Relaxed structures from a DFT study of a vacancy of Zn next to interstitial H in ZnO (P63mc)

They can include metastable forms, forms that only their symmetry keeps from distorting, and reference structures, such as a clean host or a free molecule. Many lattices were held, and may come from another functional. Learned potentials proposed many of the starting structures, and made any amorphous part.

A supercell with the defect (1 H, 70 O and 69 Zn atoms, net moment 1 μB), relaxed in HSE06:
140
Lattice="0 11.2078 -5.2115 8.0885 -8.4059 -5.2115 -8.0885 -8.4059 -5.2115" pbc="T T T"
O -0.001 -9.341 -13.655
O -0.003 -3.737 -13.652
Zn -0.004 -7.472 -13.031
Zn -1.629 -4.657 -13.025
Zn 1.613 -4.675 -13.029
Zn -0.001 -1.877 -13.027
Zn 3.234 -1.863 -13.026
Zn -3.294 -1.812 -13.039
O 0 -13.081 -11.055
O -1.612 -10.283 -11.061
O 1.619 -10.28 -11.059
O -3.237 -7.476 -11.052
O 3.236 -7.477 -11.076
O -3.234 -1.867 -11.052
O 1.618 0.94 -11.053
O 4.849 0.94 -11.052
O -0.006 -7.479 -11.046
O -1.621 -4.671 -11.044
O 1.612 -4.67 -11.049
O -0.002 -1.863 -11.048
O 3.233 -1.861 -11.046
O -1.609 0.938 -11.041
O -4.866 0.972 -11.007
Zn -4.857 -0.869 -10.502
Zn -0.012 -14.945 -10.416
Zn -1.624 -12.156 -10.43
Zn 1.615 -12.145 -10.428
Zn 0.007 -9.347 -10.436
Zn -1.616 -6.535 -10.433
Zn 1.624 -6.544 -10.445
Zn -3.242 -3.722 -10.434
Zn -0.003 -3.733 -10.429
Zn 3.236 -3.739 -10.444
Zn -1.631 -0.938 -10.418
Zn 1.612 -0.927 -10.425
Zn 4.856 -0.928 -10.427
Zn -3.274 1.848 -10.45
Zn -6.449 1.852 -10.428
Zn 0.004 1.878 -10.41
Zn 3.233 1.879 -10.422
Zn 6.464 1.879 -10.414
O -1.613 -12.15 -8.451
O 3.238 -9.337 -8.457
O -3.022 -9.213 -8.536
O 1.62 -6.544 -8.461
O 4.856 -6.545 -8.46
O 3.237 -3.744 -8.466
O 6.476 -3.749 -8.452
O -4.854 -0.945 -8.469
O 1.615 -12.14 -8.446
O 0.001 -9.341 -8.449
O -4.854 -6.541 -8.445
O -1.613 -6.541 -8.445
O -6.477 -3.745 -8.447
O -3.235 -3.745 -8.447
O 0.002 -3.735 -8.449
O -1.615 -0.938 -8.438
O 1.615 -0.931 -8.441
O 4.859 -0.932 -8.442
O -6.487 1.872 -8.431
O -3.223 1.871 -8.445
O 0.006 1.867 -8.434
O 3.232 1.875 -8.44
O 6.466 1.874 -8.437
O -4.855 4.674 -8.43
O -1.617 4.666 -8.437
O 1.608 4.672 -8.443
O 4.857 4.682 -8.44
Zn 3.236 -1.883 -7.859
Zn -4.853 0.926 -7.865
Zn -1.548 -10.337 -7.775
Zn 1.632 -10.274 -7.82
Zn 4.85 -10.271 -7.821
Zn 0.015 -7.471 -7.817
Zn 3.238 -7.469 -7.821
Zn -3.237 -7.377 -7.763
Zn -4.858 -4.654 -7.818
Zn -1.612 -4.657 -7.819
Zn 1.623 -4.675 -7.831
Zn 4.851 -4.677 -7.83
Zn -6.461 -1.866 -7.837
Zn -3.248 -1.865 -7.836
Zn -0.002 -1.871 -7.819
Zn 6.481 -1.881 -7.838
Zn -1.62 0.935 -7.822
Zn 1.621 0.937 -7.813
Zn 4.85 0.943 -7.831
Zn -3.235 3.726 -7.823
Zn 0.006 3.74 -7.811
Zn 3.235 3.759 -7.825
Zn -1.622 6.528 -7.813
Zn 1.658 6.576 -7.826
O 1.614 -4.669 -5.863
O 4.855 -4.668 -5.862
O 3.244 -1.877 -5.874
O -6.479 -7.465 -5.825
O -3.231 -7.458 -5.823
O 0.006 -7.469 -5.842
O 3.235 -7.466 -5.843
O 6.462 -7.467 -5.84
O -4.853 -4.677 -5.839
O -1.618 -4.673 -5.842
O -3.234 -1.875 -5.847
O 0.007 -1.873 -5.83
O -1.613 0.927 -5.838
O 1.624 0.913 -5.821
O -3.233 3.734 -5.842
O 0.004 3.724 -5.831
O 3.234 3.731 -5.839
O -1.619 6.538 -5.834
O 1.61 6.534 -5.84
O -0.015 9.346 -5.831
Zn 1.638 -0.963 -5.268
Zn 4.843 -0.955 -5.318
Zn -4.859 -6.539 -5.19
Zn -1.604 -6.537 -5.198
Zn 1.623 -6.523 -5.204
Zn 4.846 -6.522 -5.202
Zn 0.007 -3.75 -5.214
Zn -3.235 -3.739 -5.214
Zn 3.235 -3.742 -5.174
Zn -4.852 -0.932 -5.231
Zn -1.622 -0.94 -5.222
Zn -3.24 1.861 -5.231
Zn 0 1.86 -5.213
Zn 3.235 1.874 -5.22
Zn -1.615 4.665 -5.22
Zn 1.62 4.68 -5.22
Zn 0.009 7.47 -5.212
O 3.221 -3.751 -3.268
O -3.236 -3.734 -3.232
O -0.012 -3.746 -3.237
O 1.63 -0.966 -3.223
O -1.608 -0.936 -3.237
O 0.017 1.837 -3.229
H 2.365 -1.501 -2.864
Zn -0.056 -1.92 -2.573
Zn -1.624 0.934 -2.604
Zn 1.635 0.961 -2.564
Zn 0 3.722 -2.612
